Relaxed structures: P-3m1 CaMg2N2(10-11) on R-3m CdCN2(01-12)

3 cells of CaMg2N2(10-11) on 4 of CdCN2(01-12), with [01-1-1] along [4-1-3-1]; the film is strained by +4.4% and −0.2% in the plane and −1.1% along its normal. The learned potential PET-MAD placed the film on the substrate, for up to three pairs of terminations. DFT then relaxed up to 6 Å on each side of the interface, with the rest of the substrate held and the rest of the film rigid, and the same atoms of each slab alone.

The interface (28 C, 21 Ca, 28 Cd, 42 Mg and 98 N atoms), relaxed in r2SCAN+rVV10:
217
Lattice="7.0657 5.2726 0 -7.0657 5.2726 0 0 0 50.4" pbc="T T F"
N -1.763 1.879 6.67
N 1.77 1.879 6.67
N -1.763 7.151 6.67
N 1.77 7.151 6.67
C -5.296 5.977 6.982
C -1.764 5.977 6.982
C 1.769 5.977 6.982
C 5.302 5.977 6.982
Cd -3.53 3.27 7.069
Cd 0.003 3.27 7.069
Cd 3.536 3.27 7.069
Cd 0.003 8.543 7.069
N -5.297 4.783 7.319
N -1.764 4.783 7.319
N 1.769 4.783 7.319
N 5.302 4.783 7.319
N -3.534 3.132 9.421
N -0.001 3.132 9.421
N 3.532 3.132 9.421
N -0.001 8.405 9.421
C 0 1.978 9.829
Cd -5.3 4.621 9.758
Cd -1.767 4.621 9.758
Cd 1.765 4.621 9.758
Cd 5.298 4.621 9.758
C -3.533 7.251 9.829
C 0 7.251 9.829
C 3.533 7.251 9.829
N 0.001 0.822 10.236
N -3.532 6.095 10.236
N 0.001 6.094 10.236
N 3.534 6.095 10.236
N -5.299 4.309 12.119
N -1.766 4.309 12.119
N 1.766 4.309 12.119
N 5.299 4.309 12.119
Cd 0 0.538 12.594
C -1.766 3.175 12.594
C 1.766 3.175 12.594
Cd -3.533 5.811 12.594
Cd 0 5.811 12.594
Cd 3.533 5.811 12.594
C -1.766 8.447 12.594
C 1.766 8.447 12.594
N -1.766 2.04 13.07
N 1.766 2.04 13.07
N -1.766 7.313 13.07
N 1.766 7.313 13.07
N 0 0.22 14.94
N -3.533 5.492 14.94
N 0 5.492 14.94
N 3.533 5.492 14.94
Cd -1.766 1.722 15.416
Cd 1.766 1.722 15.416
C -3.533 4.358 15.416
C 0 4.358 15.416
C 3.533 4.358 15.416
Cd -1.766 6.994 15.416
Cd 1.766 6.994 15.416
C 0 9.631 15.416
N -3.533 3.224 15.891
N 0 3.224 15.891
N 3.533 3.224 15.891
N 0 8.496 15.891
N -1.766 1.403 17.761
N 1.766 1.403 17.761
N -1.766 6.676 17.761
N 1.766 6.676 17.761
Cd -3.533 2.905 18.237
Cd 0 2.905 18.237
Cd 3.533 2.905 18.237
C -5.299 5.542 18.237
C -1.766 5.542 18.237
C 1.766 5.542 18.237
C 5.299 5.542 18.237
Cd 0 8.178 18.237
N -5.299 4.407 18.713
N -1.766 4.407 18.713
N 1.766 4.407 18.713
N 5.299 4.407 18.713
N 0.069 2.661 20.589
N 3.492 7.803 20.613
N -0.058 7.906 20.59
N -3.496 7.903 20.681
C -0.034 1.49 20.99
Cd -1.751 4.096 20.962
Cd -5.368 4.217 20.998
C 0.005 6.752 21.003
Cd 1.804 4.111 21.076
Cd 5.285 4.138 21.106
C -3.5 6.734 21.074
C 3.517 6.693 21.126
N -0.123 0.345 21.381
N -3.504 5.57 21.45
N 0.052 5.599 21.414
N 3.535 5.575 21.659
N -1.676 3.846 23.236
N 1.511 9.242 23.259
C 1.564 8.051 23.545
C -1.635 2.695 23.671
Cd 0 5.353 23.732
N 1.797 3.866 23.755
Cd -3.518 5.03 23.847
C 1.831 2.628 23.851
N 1.652 6.901 23.942
N 1.869 1.427 24.007
Cd 3.587 5.528 24.04
N -1.79 9.097 24.028
C -1.798 7.869 24.119
N -1.631 1.594 24.176
N -1.802 6.65 24.253
Cd 0.011 0.032 24.526
Mg 2.143 7.619 25.925
Mg 2.048 4.09 25.958
Mg -4.788 6.095 26.066
N -3.919 4.205 26.326
Ca -1.679 2.399 26.536
N 3.13 5.835 26.451
Ca -1.678 5.973 26.634
N 3.092 2.512 26.749
Ca 5.063 4.007 26.671
N 0.165 0.648 26.822
N 0.082 4.165 26.95
N 0.132 7.646 27.011
Mg 1.027 9.428 27.513
Mg 1.083 5.895 27.614
Mg 1.114 2.447 27.681
Mg -3.425 4.166 28.438
Mg 3.655 5.91 28.509
Mg -3.399 7.656 28.664
N -2.455 2.405 29.139
N 4.638 4.172 29.201
N -2.449 5.881 29.193
Ca -0.504 0.625 29.415
Ca -0.546 4.161 29.419
Ca -0.434 7.683 29.41
N -5.542 4.161 29.562
N 1.546 5.919 29.624
N 1.477 2.381 29.695
Mg 2.479 4.17 30.248
Mg -4.575 5.877 30.24
Mg 2.521 7.686 30.209
Mg -2.052 2.399 31.254
Mg 5.014 4.156 31.254
Mg -2.052 5.914 31.254
N -1.069 4.155 31.895
N 5.997 5.913 31.895
N -1.069 7.67 31.895
Ca 0.933 2.396 32.092
Ca 0.933 5.911 32.092
Ca 0.933 9.426 32.092
N 2.934 4.158 32.29
N -4.131 5.915 32.29
N 2.934 7.673 32.29
Mg -3.147 4.156 32.931
Mg 3.919 5.913 32.931
Mg -3.147 7.671 32.931
Mg -0.616 0.641 33.948
Mg -0.616 4.156 33.948
Mg -0.616 7.671 33.948
N 0.367 2.398 34.59
N 0.367 5.913 34.59
N 0.367 9.428 34.59
Ca 2.369 4.154 34.786
Ca -4.697 5.911 34.786
Ca 2.369 7.669 34.786
N -2.695 4.158 34.984
N 4.37 5.915 34.984
N -2.695 7.673 34.984
Mg -1.711 2.398 35.626
Mg 5.355 4.156 35.626
Mg -1.711 5.913 35.626
Mg 0.82 2.399 36.642
Mg 0.82 5.914 36.642
Mg 0.82 9.429 36.642
N 1.803 4.155 37.284
N -5.262 5.913 37.284
N 1.803 7.67 37.284
Ca -3.261 4.154 37.48
Ca 3.805 5.911 37.48
Ca -3.261 7.669 37.48
N -1.26 2.4 37.678
N -1.26 5.915 37.678
N -1.26 9.43 37.678
Mg -0.275 0.641 38.32
Mg -0.275 4.156 38.32
Mg -0.275 7.671 38.32
Mg 2.244 4.155 39.331
Mg -4.822 5.912 39.331
Mg 2.244 7.67 39.331
N -3.849 4.155 39.928
N 3.216 5.912 39.928
N -3.849 7.67 39.928
Ca -1.838 2.396 40.155
Ca 5.228 4.154 40.155
Ca -1.838 5.911 40.155
N 0.126 0.641 40.394
N 0.126 4.156 40.394
N 0.126 7.671 40.394
Mg 1.104 2.397 41.033
Mg 1.104 5.913 41.033
Mg 1.104 9.428 41.033
Mg -3.392 4.152 41.962
Mg 3.674 5.91 41.962
Mg -3.392 7.667 41.962
N -2.421 2.394 42.606
N 4.644 4.151 42.606
N -2.421 5.909 42.606
Ca -0.574 0.642 42.924
Ca -0.574 4.157 42.924
Ca -0.574 7.672 42.924
N 1.636 2.394 43.05
N -5.429 4.152 43.05
N 1.636 5.909 43.05
Mg 2.56 4.152 43.571
Mg -4.505 5.909 43.571
Mg 2.56 7.667 43.571

The strained slab of P-3m1 CaMg2N2(10-11) alone (21 Ca, 42 Mg and 42 N atoms), relaxed in r2SCAN+rVV10:
105
Lattice="7.0657 5.2726 0 -7.0657 5.2726 0 0 0 30.72" pbc="T T F"
Mg 2.171 4.237 6.584
Mg -4.894 5.994 6.584
Mg 2.171 7.752 6.584
N 3.088 2.479 7.103
N -3.978 4.237 7.103
N 3.088 5.994 7.103
Ca -1.741 2.482 7.232
Ca 5.325 4.239 7.232
Ca -1.741 5.997 7.232
N 0.091 0.722 7.544
N 0.091 4.237 7.544
N 0.091 7.752 7.544
Mg 1.072 2.479 8.181
Mg 1.072 5.995 8.181
Mg 1.072 9.509 8.181
Mg -3.423 4.238 9.111
Mg 3.643 5.996 9.111
Mg -3.423 7.753 9.111
N -2.436 2.481 9.741
N 4.63 4.238 9.741
N -2.436 5.996 9.741
Ca -0.482 0.723 9.995
Ca -0.482 4.238 9.995
Ca -0.482 7.753 9.995
N 1.524 2.481 10.214
N -5.541 4.238 10.214
N 1.524 5.996 10.214
Mg 2.5 4.238 10.814
Mg -4.566 5.995 10.814
Mg 2.5 7.753 10.814
Mg -2.046 2.482 11.829
Mg 5.02 4.239 11.829
Mg -2.046 5.997 11.829
N -1.062 4.238 12.47
N 6.004 5.996 12.47
N -1.062 7.753 12.47
Ca 0.939 2.479 12.667
Ca 0.939 5.994 12.667
Ca 0.939 9.509 12.667
N 2.941 4.24 12.865
N -4.125 5.998 12.865
N 2.941 7.755 12.865
Mg -3.14 4.239 13.506
Mg 3.926 5.996 13.506
Mg -3.14 7.754 13.506
Mg -0.61 0.724 14.523
Mg -0.61 4.239 14.523
Mg -0.61 7.754 14.523
N 0.374 2.481 15.164
N 0.374 5.996 15.164
N 0.374 9.511 15.164
Ca 2.375 4.236 15.361
Ca -4.691 5.994 15.361
Ca 2.375 7.752 15.361
N -2.689 4.24 15.559
N 4.377 5.998 15.559
N -2.689 7.755 15.559
Mg -1.704 2.481 16.201
Mg 5.362 4.239 16.201
Mg -1.704 5.996 16.201
Mg 0.826 2.482 17.217
Mg 0.826 5.997 17.217
Mg 0.826 9.512 17.217
N 1.81 4.238 17.859
N -5.256 5.996 17.859
N 1.81 7.753 17.859
Ca -3.255 4.236 18.055
Ca 3.811 5.994 18.055
Ca -3.255 7.752 18.055
N -1.253 2.483 18.253
N -1.253 5.998 18.253
N -1.253 9.513 18.253
Mg -0.268 0.724 18.895
Mg -0.268 4.239 18.895
Mg -0.268 7.754 18.895
Mg 2.251 4.238 19.906
Mg -4.815 5.995 19.906
Mg 2.251 7.753 19.906
N 3.223 2.48 20.503
N -3.843 4.238 20.503
N 3.223 5.995 20.503
Ca -1.831 2.479 20.73
Ca 5.235 4.236 20.73
Ca -1.831 5.994 20.73
N 0.132 0.723 20.969
N 0.132 4.239 20.969
N 0.132 7.754 20.969
Mg 1.111 2.48 21.608
Mg 1.111 5.995 21.608
Mg 1.111 9.511 21.608
Mg -3.385 4.235 22.537
Mg 3.68 5.992 22.537
Mg -3.385 7.75 22.537
N -2.415 2.477 23.181
N 4.651 4.234 23.181
N -2.415 5.992 23.181
Ca -0.567 0.725 23.499
Ca -0.567 4.24 23.499
Ca -0.567 7.755 23.499
N 1.643 2.477 23.625
N -5.423 4.234 23.625
N 1.643 5.992 23.625
Mg 2.567 4.235 24.145
Mg -4.499 5.992 24.145
Mg 2.567 7.75 24.145
